Relaxed structures: TiNb3B4

In TiNb3B4, every B atom was replaced by C, P or Ga. Each began in the structure of TiNb3B4, and the atoms and the lattice relaxed within its symmetry.

TiNb3B4 (Pmm2), relaxed in PBEsol (our DFT code):
{"group": "Pmm2", "cell": {"a": 3.123, "b": 3.26, "c": 8.648}, "sites": [["B", "1a", 0, 0, 0.7044], ["B", "1b", 0, 0.5, 0.1976], ["B", "1c", 0.5, 0, 0.5872], ["B", "1d", 0.5, 0.5, 0.0827], ["Nb", "1b", 0, 0.5, 0.4981], ["Nb", "1c", 0.5, 0, 0.2865], ["Nb", "1d", 0.5, 0.5, 0.7922], ["Ti", "1a", 0, 0, 0.9983]]}

TiNb3B4 (Pmm2), relaxed in vdW-DF3-opt1 (Quantum ESPRESSO):
{"group": "Pmm2", "cell": {"a": 3.125, "b": 3.27, "c": 8.666}, "sites": [["B", "1a", 0, 0, 0.7043], ["B", "1b", 0, 0.5, 0.1972], ["B", "1c", 0.5, 0, 0.5875], ["B", "1d", 0.5, 0.5, 0.0828], ["Nb", "1b", 0, 0.5, 0.4979], ["Nb", "1c", 0.5, 0, 0.2867], ["Nb", "1d", 0.5, 0.5, 0.7926], ["Ti", "1a", 0, 0, 0.998]]}

TiNb3B4 (Pmm2), relaxed in HSE06 (our DFT code):
{"group": "Pmm2", "cell": {"a": 3.126, "b": 3.263, "c": 8.668}, "sites": [["B", "1a", 0, 0, 0.7042], ["B", "1b", 0, 0.5, 0.1979], ["B", "1c", 0.5, 0, 0.5868], ["B", "1d", 0.5, 0.5, 0.0829], ["Nb", "1b", 0, 0.5, 0.4982], ["Nb", "1c", 0.5, 0, 0.2864], ["Nb", "1d", 0.5, 0.5, 0.7921], ["Ti", "1a", 0, 0, 0.9984]]}

TiNb3C4 (Pmm2), unstable to distortion according to a learned potential, relaxed in PBEsol (our DFT code):
{"group": "Pmm2", "cell": {"a": 3.065, "b": 3.087, "c": 9.83}, "sites": [["C", "1a", 0, 0, 0.2164], ["C", "1b", 0, 0.5, 0.4953], ["C", "1c", 0.5, 0, 0.7237], ["C", "1d", 0.5, 0.5, 0.9911], ["Nb", "1b", 0, 0.5, 0.7179], ["Nb", "1c", 0.5, 0, 0.5028], ["Nb", "1d", 0.5, 0.5, 0.2077], ["Ti", "1a", 0, 0, 0.9981]]}

TiNb3C4 (Pmm2), unstable to distortion according to a learned potential, relaxed in vdW-DF3-opt1 (Quantum ESPRESSO):
{"group": "Pmm2", "cell": {"a": 3.076, "b": 3.096, "c": 9.856}, "sites": [["C", "1a", 0, 0, 0.2162], ["C", "1b", 0, 0.5, 0.4953], ["C", "1c", 0.5, 0, 0.7237], ["C", "1d", 0.5, 0.5, 0.9913], ["Nb", "1b", 0, 0.5, 0.7181], ["Nb", "1c", 0.5, 0, 0.5026], ["Nb", "1d", 0.5, 0.5, 0.2078], ["Ti", "1a", 0, 0, 0.9979]]}

TiNb3C4 (Pmm2), unstable to distortion according to a learned potential, relaxed in HSE06 (our DFT code):
{"group": "Pmm2", "cell": {"a": 3.07, "b": 3.082, "c": 10.043}, "sites": [["C", "1a", 0, 0, 0.2139], ["C", "1b", 0, 0.5, 0.4987], ["C", "1c", 0.5, 0, 0.7192], ["C", "1d", 0.5, 0.5, 0.9953], ["Nb", "1b", 0, 0.5, 0.7149], ["Nb", "1c", 0.5, 0, 0.5046], ["Nb", "1d", 0.5, 0.5, 0.2062], ["Ti", "1a", 0, 0, 0.0002]]}

TiNb3P4 (Pmm2), relaxed in PBEsol (our DFT code):
{"group": "Pmm2", "cell": {"a": 3.156, "b": 4.235, "c": 8.832}, "sites": [["Nb", "1b", 0, 0.5, 0.7285], ["Nb", "1c", 0.5, 0, 0.4854], ["Nb", "1d", 0.5, 0.5, 0.2286], ["P", "1a", 0, 0, 0.2626], ["P", "1b", 0, 0.5, 0.4479], ["P", "1c", 0.5, 0, 0.7687], ["P", "1d", 0.5, 0.5, 0.9479], ["Ti", "1a", 0, 0, 0.9835]]}

TiNb3P4 (Pmm2), relaxed in vdW-DF3-opt1 (Quantum ESPRESSO):
{"group": "Pmm2", "cell": {"a": 3.172, "b": 4.27, "c": 8.881}, "sites": [["Nb", "1b", 0, 0.5, 0.7308], ["Nb", "1c", 0.5, 0, 0.4828], ["Nb", "1d", 0.5, 0.5, 0.2312], ["P", "1a", 0, 0, 0.2598], ["P", "1b", 0, 0.5, 0.4504], ["P", "1c", 0.5, 0, 0.7663], ["P", "1d", 0.5, 0.5, 0.9506], ["Ti", "1a", 0, 0, 0.9811]]}

TiNb3P4 (Pmm2), relaxed in HSE06 (our DFT code):
{"group": "Pmm2", "cell": {"a": 3.176, "b": 4.263, "c": 8.826}, "sites": [["Nb", "1b", 0, 0.5, 0.732], ["Nb", "1c", 0.5, 0, 0.4822], ["Nb", "1d", 0.5, 0.5, 0.2318], ["P", "1a", 0, 0, 0.2617], ["P", "1b", 0, 0.5, 0.4489], ["P", "1c", 0.5, 0, 0.7671], ["P", "1d", 0.5, 0.5, 0.9493], ["Ti", "1a", 0, 0, 0.98]]}

TiNb3Ga4 (Pmm2), relaxed in PBEsol (our DFT code):
{"group": "Pmm2", "cell": {"a": 3.492, "b": 3.733, "c": 9.869}, "sites": [["Ga", "1a", 0, 0, 0.2742], ["Ga", "1b", 0, 0.5, 0.4343], ["Ga", "1c", 0.5, 0, 0.7793], ["Ga", "1d", 0.5, 0.5, 0.9379], ["Nb", "1b", 0, 0.5, 0.7009], ["Nb", "1c", 0.5, 0, 0.512], ["Nb", "1d", 0.5, 0.5, 0.2025], ["Ti", "1a", 0, 0, 0.0118]]}

TiNb3Ga4 (Pmm2), relaxed in vdW-DF3-opt1 (Quantum ESPRESSO):
{"group": "Pmm2", "cell": {"a": 3.506, "b": 3.729, "c": 9.876}, "sites": [["Ga", "1a", 0, 0, 0.2734], ["Ga", "1b", 0, 0.5, 0.4347], ["Ga", "1c", 0.5, 0, 0.7791], ["Ga", "1d", 0.5, 0.5, 0.9387], ["Nb", "1b", 0, 0.5, 0.7012], ["Nb", "1c", 0.5, 0, 0.5119], ["Nb", "1d", 0.5, 0.5, 0.2027], ["Ti", "1a", 0, 0, 0.0113]]}

TiNb3Ga4 (Pmm2), relaxed in HSE06 (our DFT code):
{"group": "Pmm2", "cell": {"a": 3.501, "b": 3.749, "c": 9.946}, "sites": [["Ga", "1a", 0, 0, 0.275], ["Ga", "1b", 0, 0.5, 0.4339], ["Ga", "1c", 0.5, 0, 0.7794], ["Ga", "1d", 0.5, 0.5, 0.9374], ["Nb", "1b", 0, 0.5, 0.699], ["Nb", "1c", 0.5, 0, 0.5139], ["Nb", "1d", 0.5, 0.5, 0.2007], ["Ti", "1a", 0, 0, 0.0138]]}

TiNb3C4 (Pmm2), held on the lattice of TiNb3B4, relaxed in r2SCAN (our DFT code):
{"group": "Pmm2", "cell": {"a": 3.137, "b": 3.282, "c": 8.706}, "sites": [["C", "1a", 0, 0, 0.7805], ["C", "1b", 0, 0.5, 0.2575], ["C", "1c", 0.5, 0, 0.5152], ["C", "1d", 0.5, 0.5, 0.0244], ["Nb", "1b", 0, 0.5, 0.4994], ["Nb", "1c", 0.5, 0, 0.2705], ["Nb", "1d", 0.5, 0.5, 0.7876], ["Ti", "1a", 0, 0, 0.012]]}

TiNb3C4 (Pmm2), held on the lattice of TiNb3B4, relaxed in PBEsol (our DFT code):
{"group": "Pmm2", "cell": {"a": 3.123, "b": 3.26, "c": 8.648}, "sites": [["C", "1a", 0, 0, 0.7785], ["C", "1b", 0, 0.5, 0.2483], ["C", "1c", 0.5, 0, 0.5184], ["C", "1d", 0.5, 0.5, 0.0316], ["Nb", "1b", 0, 0.5, 0.4978], ["Nb", "1c", 0.5, 0, 0.2695], ["Nb", "1d", 0.5, 0.5, 0.7888], ["Ti", "1a", 0, 0, 0.0142]]}

TiNb3C4 (Pmm2), held on the lattice of TiNb3B4, relaxed in vdW-DF3-opt1 (Quantum ESPRESSO):
{"group": "Pmm2", "cell": {"a": 3.125, "b": 3.27, "c": 8.666}, "sites": [["C", "1a", 0, 0, 0.7787], ["C", "1b", 0, 0.5, 0.2506], ["C", "1c", 0.5, 0, 0.5183], ["C", "1d", 0.5, 0.5, 0.0294], ["Nb", "1b", 0, 0.5, 0.4986], ["Nb", "1c", 0.5, 0, 0.2697], ["Nb", "1d", 0.5, 0.5, 0.7879], ["Ti", "1a", 0, 0, 0.0138]]}

TiNb3C4 (Pmm2), held on the lattice of TiNb3B4, relaxed in HSE06 (our DFT code):
{"group": "Pmm2", "cell": {"a": 3.126, "b": 3.263, "c": 8.668}, "sites": [["C", "1a", 0, 0, 0.7825], ["C", "1b", 0, 0.5, 0.2508], ["C", "1c", 0.5, 0, 0.518], ["C", "1d", 0.5, 0.5, 0.0261], ["Nb", "1b", 0, 0.5, 0.4965], ["Nb", "1c", 0.5, 0, 0.2712], ["Nb", "1d", 0.5, 0.5, 0.7885], ["Ti", "1a", 0, 0, 0.0134]]}
